Relaxed surfaces of BaPd2La (Pmmn)

Miller indices refer to the conventional cell with roughly a = 4.1 Å, b = 4.7 Å, c = 11.6 Å. A slab's termination, or an adsorbate's site, needn't be the most stable one. Unless it was free, the lattice is the bulk crystal's, which may come from another functional.

A (001) slab (2 Ba, 2 La and 4 Pd atoms), relaxed in r2SCAN:
8
Lattice="4.166 0 0 0 4.6619 0 0 0 24.6252" pbc="T T F"
Ba 3.124 3.496 7.847
Pd 1.041 1.165 8.952
Pd 1.041 3.496 10.595
La 3.124 1.165 11.081
La 1.041 3.496 13.544
Pd 3.124 1.165 14.03
Pd 3.124 3.496 15.673
Ba 1.041 1.165 16.778
